Relaxed structures: P21/c MoO2(10-1) on P63mc AlN(11-20)

1 cell of MoO2(10-1) on 1 of AlN(11-20), with [010] along [0001]; the film is strained by +2.2% and −3.5% in the plane and +0.3% along its normal. The learned potential PET-MAD placed the film on the substrate, for up to three pairs of terminations. DFT then relaxed up to 6 Å on each side of the interface, with the rest of the substrate held and the rest of the film rigid, and the same atoms of each slab alone.

The strained slab of P21/c MoO2(10-1) alone (10 Mo and 20 O atoms), relaxed in r2SCAN+rVV10:
30
Lattice="4.9718 0 0 0 5.3721 0 0 0 25.6" pbc="T T F"
O 4.265 0.993 6.681
O 4.245 3.746 6.689
Mo 4.522 2.366 7.989
Mo 4.479 5.06 8.08
O 0.765 1.037 8.816
O 0.768 3.705 8.776
O 3.168 2.36 9.227
O 3.065 5.068 9.317
Mo 2.056 1.17 10.432
Mo 2.032 3.577 10.367
O 0.995 5.048 11.331
O 0.889 2.395 11.461
O 3.386 3.728 11.694
O 3.482 1.096 11.786
Mo 4.542 4.971 12.732
Mo 4.479 2.55 12.862
O 0.544 1.053 13.831
O 0.62 3.788 13.946
O 3.131 5.106 14.126
O 3.031 2.461 14.249
Mo 1.978 0.976 15.146
Mo 2.031 3.919 15.242
O 0.981 2.429 16.303
O 0.933 5.16 16.4
O 3.321 1.12 16.685
O 3.392 3.821 16.757
Mo 4.559 2.404 17.544
Mo 4.521 5.232 17.624
O 4.867 3.787 18.831
O 4.641 1.164 18.998
